Relaxed structures from a DFT study of Ru at the Σ5 (310)[001] symmetric tilt grain boundary in fcc Rh

They can include metastable forms and reference structures, such as a clean host or a free molecule. Learned potentials proposed many of the starting structures, and made any amorphous part.

A periodic cell (Rh151Ru), relaxed in r2SCAN with the first 24 atoms held:
152
Lattice="7.6012 6.0093 0 -7.6012 6.0093 0 0 0 23.541" pbc="T T T"
Rh -1.9 2.79 0.584
Rh 1.9 2.79 0.584
Rh -1.9 8.799 0.584
Rh 1.9 8.799 0.584
Rh 0 0.885 0.99
Rh -3.801 6.894 0.99
Rh 0 6.894 0.99
Rh 3.801 6.894 0.99
Rh -5.701 5.105 1.767
Rh -1.9 5.105 1.767
Rh 1.9 5.105 1.767
Rh 5.701 5.105 1.767
Rh -1.9 2.1 21.774
Rh 1.9 2.1 21.774
Rh -1.9 8.109 21.774
Rh 1.9 8.109 21.774
Rh -3.8 3.89 22.551
Rh 0 3.889 22.551
Rh 3.8 3.89 22.551
Rh 0 9.899 22.551
Rh -5.701 5.795 22.957
Rh -1.9 5.795 22.957
Rh 1.9 5.794 22.957
Rh 5.701 5.795 22.957
Rh -3.801 3.302 2.267
Rh 0 3.302 2.267
Rh 3.801 3.302 2.268
Rh 0 9.312 2.267
Rh -1.898 1.508 2.853
Rh 1.901 1.506 2.854
Rh -1.899 7.516 2.854
Rh 1.9 7.517 2.853
Rh -3.801 5.701 3.483
Rh 0 5.702 3.484
Rh 3.8 5.705 3.477
Rh -0.001 11.712 3.483
Rh -1.9 3.899 4.112
Rh 1.9 3.899 4.112
Rh -1.901 9.908 4.112
Rh 1.9 9.908 4.112
Rh 0 2.104 4.687
Rh -3.8 8.115 4.686
Rh 0.001 8.113 4.687
Rh 3.801 8.113 4.687
Rh -5.702 6.325 5.265
Rh -1.901 6.325 5.265
Rh 1.902 6.322 5.262
Rh 5.698 6.323 5.262
Rh -3.802 4.516 5.889
Rh -0.002 4.516 5.888
Rh 3.799 4.518 5.885
Rh -0.001 10.525 5.887
Rh -1.905 2.708 6.509
Rh 1.896 2.709 6.507
Rh -1.902 8.718 6.508
Rh 1.899 8.718 6.509
Rh -0.009 0.917 7.082
Rh -3.804 6.926 7.077
Rh 0.001 6.926 7.082
Rh 3.797 6.922 7.082
Rh -5.702 5.134 7.663
Rh -1.905 5.134 7.663
Rh 1.898 5.131 7.663
Rh 5.697 5.131 7.663
Rh -3.804 3.326 8.29
Rh -0.005 3.333 8.292
Rh 3.798 3.313 8.308
Rh 0 9.342 8.292
Rh -1.904 1.517 8.918
Rh 1.894 1.522 8.918
Rh -1.903 7.532 8.918
Rh 1.895 7.526 8.918
Rh -0.009 5.737 9.504
Rh 3.797 5.734 9.506
Rh -3.805 5.759 9.521
Rh 0.002 11.746 9.504
Rh -1.91 3.931 10.01
Rh 1.907 3.92 10.008
Rh -1.914 9.929 10.008
Rh 1.903 9.941 10.011
Ru -3.803 8.13 10.708
Rh -0.009 2.144 10.777
Rh 3.799 8.141 10.777
Rh 0.003 8.153 10.777
Rh 1.896 6.238 11.187
Rh 5.699 6.238 11.186
Rh -5.7 6.258 11.193
Rh -1.908 6.258 11.192
Rh -1.906 3.201 12.357
Rh 1.915 3.178 12.351
Rh -1.922 9.188 12.352
Rh 1.899 9.21 12.357
Rh -0.003 5.097 12.747
Rh 3.794 5.094 12.747
Rh -0.011 11.106 12.746
Rh -3.808 5.106 12.755
Rh 1.896 6.892 13.542
Rh 5.695 6.892 13.542
Rh -5.707 6.886 13.555
Rh -1.905 6.886 13.555
Rh -0.001 2.688 14.037
Rh -3.805 8.691 14.048
Rh -0.007 8.698 14.036
Rh 3.797 8.699 14.041
Rh -1.903 4.483 14.624
Rh 1.898 4.482 14.618
Rh -1.907 10.492 14.617
Rh 1.893 10.492 14.624
Rh -0.006 0.291 15.254
Rh -3.804 6.299 15.261
Rh -0.001 6.301 15.253
Rh 3.797 6.301 15.251
Rh -1.901 2.098 15.883
Rh 1.897 2.099 15.887
Rh -1.9 8.109 15.887
Rh 1.899 8.108 15.883
Rh -3.803 3.896 16.457
Rh -0.001 3.896 16.456
Rh 3.798 3.896 16.456
Rh -0.004 9.905 16.456
Rh -5.706 5.687 17.035
Rh -1.902 5.687 17.035
Rh 1.898 5.687 17.033
Rh 5.696 5.687 17.033
Rh -0.004 1.489 17.657
Rh -3.803 7.499 17.659
Rh -0.001 7.498 17.657
Rh 3.798 7.498 17.655
Rh -1.902 3.301 18.279
Rh 1.899 3.3 18.279
Rh -1.902 9.31 18.279
Rh 1.899 9.31 18.279
Rh -3.804 5.093 18.856
Rh -0.002 5.093 18.856
Rh 3.798 5.092 18.856
Rh -0.004 11.102 18.856
Rh -5.705 6.89 19.431
Rh -1.904 6.89 19.431
Rh 1.897 6.889 19.43
Rh 5.696 6.889 19.43
Rh -0.002 2.687 20.059
Rh -3.803 8.696 20.06
Rh -0.002 8.696 20.059
Rh 3.799 8.696 20.059
Rh -1.901 4.504 20.688
Rh 1.9 4.504 20.689
Rh -1.901 10.513 20.689
Rh 1.9 10.513 20.688
Rh -0.001 0.29 21.273
Rh -3.801 6.3 21.273
Rh 0 6.3 21.273
Rh 3.8 6.3 21.274

A slab (Rh151Ru), relaxed in r2SCAN with the first 24 atoms held:
152
Lattice="7.6012 6.0093 0 -7.6012 6.0093 0 0 0 35.29" pbc="T T F"
Rh -1.902 2.07 15.888
Rh 1.899 2.069 15.888
Rh -1.902 8.079 15.888
Rh 1.899 8.079 15.888
Rh -3.802 3.863 16.633
Rh -0.002 3.863 16.633
Rh 3.799 3.863 16.633
Rh -0.002 9.872 16.633
Rh -5.702 5.768 17.058
Rh -1.902 5.768 17.058
Rh 1.899 5.768 17.058
Rh 5.699 5.768 17.058
Rh -1.902 2.848 18.229
Rh 1.899 2.848 18.229
Rh -1.902 8.857 18.229
Rh 1.899 8.857 18.229
Rh -0.002 0.94 18.611
Rh -3.802 6.949 18.611
Rh -0.002 6.949 18.611
Rh 3.799 6.949 18.611
Rh -5.702 5.164 19.42
Rh -1.902 5.164 19.42
Rh 1.899 5.164 19.42
Rh 5.699 5.164 19.42
Rh -1.906 3.295 6.487
Rh 1.895 3.295 6.487
Rh -1.906 9.304 6.487
Rh 1.895 9.304 6.487
Rh -3.805 5.06 7.036
Rh -0.005 5.06 7.035
Rh 3.796 5.06 7.035
Rh -0.005 11.069 7.036
Rh -5.705 6.872 7.566
Rh -1.905 6.872 7.566
Rh 1.896 6.872 7.566
Rh 5.697 6.872 7.566
Rh -0.005 2.655 8.113
Rh -3.806 8.664 8.113
Rh -0.006 8.664 8.113
Rh 3.795 8.664 8.113
Rh -1.906 4.496 8.752
Rh 1.895 4.496 8.752
Rh -1.906 10.506 8.752
Rh 1.895 10.505 8.752
Rh -0.004 0.305 9.359
Rh -3.805 6.314 9.359
Rh -0.004 6.314 9.359
Rh 3.797 6.314 9.359
Rh -1.904 2.079 9.94
Rh 1.897 2.079 9.94
Rh -1.904 8.089 9.94
Rh 1.897 8.089 9.94
Rh -3.804 3.884 10.55
Rh -0.004 3.884 10.55
Rh 3.797 3.884 10.55
Rh -0.004 9.893 10.55
Rh -5.704 5.677 11.136
Rh -1.903 5.677 11.136
Rh 1.897 5.676 11.136
Rh 5.698 5.676 11.136
Rh -0.003 1.474 11.757
Rh -3.804 7.483 11.757
Rh -0.003 7.483 11.757
Rh 3.798 7.483 11.757
Rh -1.903 3.266 12.357
Rh 1.898 3.265 12.357
Rh -1.903 9.275 12.357
Rh 1.898 9.275 12.357
Rh -3.803 5.069 12.947
Rh -0.003 5.069 12.947
Rh 3.798 5.069 12.947
Rh -0.003 11.079 12.947
Rh -5.704 6.87 13.54
Rh -1.904 6.87 13.54
Rh 1.897 6.87 13.54
Rh 5.698 6.87 13.54
Rh -0.003 2.663 14.159
Rh -3.803 8.673 14.159
Rh -0.003 8.672 14.159
Rh 3.798 8.672 14.159
Rh -1.902 4.474 14.777
Rh 1.899 4.474 14.777
Rh -1.902 10.484 14.777
Rh 1.899 10.483 14.777
Rh -0.001 0.261 15.368
Rh -3.802 6.27 15.368
Rh -0.001 6.27 15.368
Rh 3.8 6.271 15.369
Rh -3.802 3.355 19.92
Rh -0.001 3.355 19.92
Rh 3.8 3.355 19.921
Rh -0.001 9.364 19.92
Rh -1.903 1.558 20.499
Rh 1.898 1.56 20.5
Rh -1.901 7.569 20.5
Rh 1.9 7.568 20.499
Rh -3.803 5.759 21.13
Rh -0.002 5.758 21.13
Rh 3.798 5.76 21.127
Rh -0.003 11.767 21.13
Rh -1.904 3.954 21.751
Rh 1.899 3.953 21.754
Rh -1.905 9.962 21.754
Rh 1.897 9.963 21.751
Rh -0.007 2.152 22.331
Rh -3.803 8.16 22.333
Rh 0.002 8.161 22.332
Rh 3.798 8.158 22.336
Rh -5.703 6.363 22.931
Rh -1.903 6.363 22.931
Rh 1.898 6.359 22.931
Rh 5.698 6.359 22.931
Rh -3.804 4.565 23.528
Rh -0.002 4.569 23.532
Rh 3.798 4.553 23.548
Rh -0.005 10.579 23.532
Rh -1.902 2.76 24.15
Rh 1.908 2.767 24.16
Rh -1.914 8.776 24.16
Rh 1.896 8.77 24.15
Rh 0.003 0.976 24.733
Rh -3.805 6.989 24.742
Rh -0.011 6.986 24.733
Rh 3.797 6.981 24.734
Rh -5.704 5.177 25.347
Rh -1.903 5.178 25.347
Rh 1.91 5.162 25.349
Rh 5.685 5.162 25.349
Rh -3.804 3.4 25.925
Rh -0.008 3.399 25.927
Rh 0 9.408 25.927
Ru 3.796 3.397 25.951
Rh -1.906 1.579 26.531
Rh 1.905 1.592 26.532
Rh -1.915 7.602 26.532
Rh 1.897 7.588 26.531
Rh -3.805 5.745 27.181
Rh 0.003 5.748 27.169
Rh 3.796 5.736 27.167
Rh -0.013 11.757 27.169
Rh -1.903 3.957 27.717
Rh 1.904 3.957 27.715
Rh -1.913 9.966 27.714
Rh 1.895 9.966 27.717
Rh -0.007 2.14 28.246
Rh -0.001 8.15 28.246
Rh -3.805 8.153 28.246
Rh 3.796 8.162 28.252
Rh -5.717 6.386 28.797
Rh -1.893 6.387 28.797
Rh 1.901 6.398 28.8
Rh 5.691 6.398 28.801

A slab (Rh151Ru), relaxed in r2SCAN with the first 24 atoms held:
152
Lattice="7.6012 6.0093 0 -7.6012 6.0093 0 0 0 35.29" pbc="T T F"
Rh -1.902 2.07 15.888
Rh 1.899 2.069 15.888
Rh -1.902 8.079 15.888
Rh 1.899 8.079 15.888
Rh -3.802 3.863 16.633
Rh -0.002 3.863 16.633
Rh 3.799 3.863 16.633
Rh -0.002 9.872 16.633
Rh -5.702 5.768 17.058
Rh -1.902 5.768 17.058
Rh 1.899 5.768 17.058
Rh 5.699 5.768 17.058
Rh -1.902 2.848 18.229
Rh 1.899 2.848 18.229
Rh -1.902 8.857 18.229
Rh 1.899 8.857 18.229
Rh -0.002 0.94 18.611
Rh -3.802 6.949 18.611
Rh -0.002 6.949 18.611
Rh 3.799 6.949 18.611
Rh -5.702 5.164 19.42
Rh -1.902 5.164 19.42
Rh 1.899 5.164 19.42
Rh 5.699 5.164 19.42
Rh -1.905 3.291 6.495
Rh 1.895 3.291 6.495
Rh -1.906 9.3 6.495
Rh 1.895 9.3 6.495
Rh -3.805 5.056 7.043
Rh -0.005 5.056 7.043
Rh 3.796 5.056 7.043
Rh -0.005 11.066 7.043
Rh -5.705 6.869 7.573
Rh -1.905 6.869 7.573
Rh 1.896 6.869 7.573
Rh 5.697 6.869 7.573
Rh -0.005 2.651 8.12
Rh -3.806 8.661 8.12
Rh -0.005 8.661 8.12
Rh 3.795 8.66 8.12
Rh -1.905 4.493 8.759
Rh 1.895 4.493 8.759
Rh -1.906 10.502 8.759
Rh 1.895 10.502 8.759
Rh -0.004 0.302 9.365
Rh -3.804 6.311 9.365
Rh -0.004 6.311 9.365
Rh 3.797 6.311 9.365
Rh -1.904 2.077 9.947
Rh 1.897 2.076 9.947
Rh -1.904 8.086 9.947
Rh 1.897 8.086 9.947
Rh -3.804 3.881 10.556
Rh -0.004 3.881 10.556
Rh 3.797 3.882 10.556
Rh -0.004 9.891 10.556
Rh -5.704 5.674 11.141
Rh -1.903 5.674 11.141
Rh 1.897 5.674 11.141
Rh 5.698 5.674 11.141
Rh -0.003 1.472 11.762
Rh -3.804 7.481 11.762
Rh -0.003 7.481 11.762
Rh 3.798 7.481 11.762
Rh -1.902 3.264 12.361
Rh 1.898 3.264 12.361
Rh -1.903 9.273 12.361
Rh 1.898 9.273 12.361
Rh -3.803 5.068 12.951
Rh -0.003 5.068 12.951
Rh 3.798 5.068 12.951
Rh -0.003 11.077 12.951
Rh -5.704 6.868 13.543
Rh -1.904 6.868 13.543
Rh 1.897 6.868 13.543
Rh 5.698 6.868 13.543
Rh -0.003 2.662 14.162
Rh -3.803 8.672 14.161
Rh -0.003 8.671 14.162
Rh 3.798 8.672 14.161
Rh -1.902 4.474 14.779
Rh 1.899 4.473 14.779
Rh -1.902 10.483 14.779
Rh 1.899 10.483 14.779
Rh -0.001 0.262 15.372
Rh -3.802 6.271 15.371
Rh -0.001 6.271 15.372
Rh 3.799 6.271 15.371
Rh -3.802 3.355 19.917
Rh -0.001 3.355 19.916
Rh 3.8 3.355 19.916
Rh -0.001 9.365 19.916
Rh -1.902 1.559 20.498
Rh 1.899 1.559 20.496
Rh -1.902 7.568 20.497
Rh 1.899 7.568 20.496
Rh -3.805 5.757 21.128
Rh -0.001 5.757 21.127
Rh 3.798 5.756 21.128
Rh -0.003 11.765 21.127
Rh -1.904 3.951 21.748
Rh 1.898 3.95 21.748
Rh -1.904 9.963 21.744
Rh 1.896 9.96 21.748
Rh -0.003 2.15 22.333
Rh -3.803 8.159 22.335
Rh -0.003 8.159 22.335
Rh 3.797 8.159 22.333
Rh -5.707 6.358 22.922
Rh -1.903 6.356 22.919
Rh 1.902 6.358 22.922
Rh 5.698 6.356 22.924
Rh -3.804 4.565 23.527
Rh -0.003 4.566 23.527
Rh 3.797 4.562 23.529
Rh -0.002 10.571 23.529
Rh -1.903 2.755 24.144
Rh 1.899 2.757 24.147
Rh 1.895 8.765 24.146
Rh -1.903 8.754 24.15
Rh -0.003 0.964 24.731
Rh -3.793 6.979 24.735
Rh -0.016 6.979 24.736
Rh 3.796 6.974 24.731
Rh -5.701 5.17 25.339
Rh -1.905 5.183 25.345
Rh 1.894 5.17 25.338
Rh 5.697 5.172 25.335
Rh -3.806 3.395 25.921
Rh -0.003 3.395 25.921
Rh 3.816 3.379 25.926
Rh -0.023 9.389 25.925
Rh -1.905 1.578 26.526
Rh 1.891 1.573 26.526
Rh 1.899 7.582 26.526
Ru -1.905 7.59 26.561
Rh -3.797 5.758 27.147
Rh -0.014 5.757 27.148
Rh 3.8 5.74 27.165
Rh -0.009 11.75 27.166
Rh 1.902 3.949 27.712
Rh -1.905 3.953 27.713
Rh -1.904 9.96 27.698
Rh 1.891 9.958 27.712
Rh -0.002 2.139 28.241
Rh -3.805 8.143 28.244
Rh -0.005 8.142 28.244
Rh 3.794 8.148 28.241
Rh -5.702 6.37 28.785
Rh -1.905 6.384 28.795
Rh 1.893 6.37 28.785
Rh 5.696 6.401 28.8

A slab (Rh151Ru), relaxed in r2SCAN with the first 24 atoms held:
152
Lattice="7.6012 6.0093 0 -7.6012 6.0093 0 0 0 35.29" pbc="T T F"
Rh -1.902 2.07 15.888
Rh 1.899 2.069 15.888
Rh -1.902 8.079 15.888
Rh 1.899 8.079 15.888
Rh -3.802 3.863 16.633
Rh -0.002 3.863 16.633
Rh 3.799 3.863 16.633
Rh -0.002 9.872 16.633
Rh -5.702 5.768 17.058
Rh -1.902 5.768 17.058
Rh 1.899 5.768 17.058
Rh 5.699 5.768 17.058
Rh -1.902 2.848 18.229
Rh 1.899 2.848 18.229
Rh -1.902 8.857 18.229
Rh 1.899 8.857 18.229
Rh -0.002 0.94 18.611
Rh -3.802 6.949 18.611
Rh -0.002 6.949 18.611
Rh 3.799 6.949 18.611
Rh -5.702 5.164 19.42
Rh -1.902 5.164 19.42
Rh 1.899 5.164 19.42
Rh 5.699 5.164 19.42
Rh -1.906 3.292 6.493
Rh 1.895 3.292 6.493
Rh -1.905 9.302 6.493
Rh 1.895 9.302 6.493
Rh -3.805 5.058 7.042
Rh -0.005 5.058 7.041
Rh 3.796 5.058 7.042
Rh -0.005 11.067 7.041
Rh -5.705 6.871 7.572
Rh -1.904 6.871 7.572
Rh 1.896 6.871 7.572
Rh 5.697 6.871 7.572
Rh -0.005 2.653 8.118
Rh -3.806 8.662 8.118
Rh -0.005 8.662 8.118
Rh 3.795 8.662 8.118
Rh -1.906 4.495 8.758
Rh 1.895 4.495 8.757
Rh -1.905 10.504 8.757
Rh 1.895 10.504 8.757
Rh -0.004 0.303 9.364
Rh -3.804 6.312 9.364
Rh -0.004 6.312 9.364
Rh 3.797 6.312 9.364
Rh -1.904 2.078 9.945
Rh 1.897 2.078 9.945
Rh -1.904 8.087 9.945
Rh 1.897 8.087 9.945
Rh -3.804 3.883 10.554
Rh -0.004 3.883 10.554
Rh 3.797 3.883 10.554
Rh -0.004 9.892 10.554
Rh -5.704 5.675 11.14
Rh -1.903 5.675 11.14
Rh 1.897 5.675 11.14
Rh 5.698 5.675 11.14
Rh -0.003 1.472 11.761
Rh -3.804 7.482 11.761
Rh -0.003 7.482 11.761
Rh 3.798 7.482 11.761
Rh -1.903 3.264 12.36
Rh 1.898 3.265 12.36
Rh -1.903 9.274 12.36
Rh 1.898 9.274 12.36
Rh -3.803 5.069 12.95
Rh 3.798 5.069 12.95
Rh -0.003 11.078 12.95
Rh -0.003 5.069 12.95
Rh -5.704 6.869 13.542
Rh -1.904 6.869 13.542
Rh 1.897 6.869 13.543
Rh 5.698 6.869 13.543
Rh -0.003 2.663 14.161
Rh -3.803 8.672 14.161
Rh -0.003 8.672 14.161
Rh 3.798 8.672 14.161
Rh -1.902 4.474 14.779
Rh 1.899 4.474 14.779
Rh -1.902 10.483 14.779
Rh 1.899 10.483 14.779
Rh -0.001 0.261 15.371
Rh -3.802 6.271 15.371
Rh -0.001 6.271 15.371
Rh 3.8 6.271 15.371
Rh -3.802 3.357 19.914
Rh -0.002 3.353 19.919
Rh 3.8 3.354 19.918
Rh 0 9.363 19.919
Rh -1.904 1.558 20.499
Rh 1.898 1.558 20.497
Rh -1.901 7.568 20.497
Rh 1.901 7.567 20.499
Rh -3.804 5.757 21.128
Rh -0.002 5.757 21.128
Rh 3.798 5.756 21.128
Rh -0.003 11.766 21.128
Rh -1.906 3.95 21.749
Rh 1.896 3.951 21.749
Rh -1.902 9.961 21.749
Rh 1.899 9.959 21.749
Rh -0.005 2.148 22.335
Rh -3.803 8.158 22.334
Rh -0.001 8.158 22.335
Rh 3.798 8.161 22.333
Rh -5.705 6.359 22.926
Rh -1.901 6.358 22.926
Rh 1.9 6.358 22.928
Rh 5.697 6.358 22.928
Rh -3.804 4.563 23.529
Rh -0.008 4.563 23.524
Rh 3.798 4.562 23.522
Rh 0.002 10.572 23.524
Rh -1.905 2.754 24.149
Rh 1.896 2.757 24.146
Rh -1.902 8.767 24.147
Rh 1.898 8.764 24.149
Rh -0.004 0.964 24.736
Rh -3.805 6.97 24.728
Rh -0.003 6.973 24.736
Rh 3.797 6.964 24.753
Rh -5.708 5.169 25.343
Rh -1.9 5.169 25.343
Rh 1.905 5.173 25.346
Rh 5.689 5.173 25.346
Rh -3.805 3.399 25.924
Rh 0.002 3.398 25.924
Rh 3.796 3.406 25.92
Rh -0.01 9.408 25.923
Rh -1.909 1.57 26.534
Rh 1.894 1.577 26.529
Rh -1.904 7.587 26.529
Rh 1.899 7.579 26.534
Rh -3.806 5.746 27.164
Rh 0.001 5.74 27.186
Ru 3.795 5.773 27.154
Rh -0.012 11.75 27.186
Rh -1.898 3.954 27.71
Rh 1.926 3.961 27.703
Rh -1.934 9.97 27.702
Rh 1.889 9.964 27.71
Rh -0.006 2.139 28.246
Rh -3.805 8.149 28.243
Rh -0.003 8.149 28.246
Rh 3.796 8.159 28.243
Rh -5.703 6.387 28.793
Rh -1.908 6.387 28.793
Rh 1.938 6.363 28.79
Rh 5.653 6.362 28.791
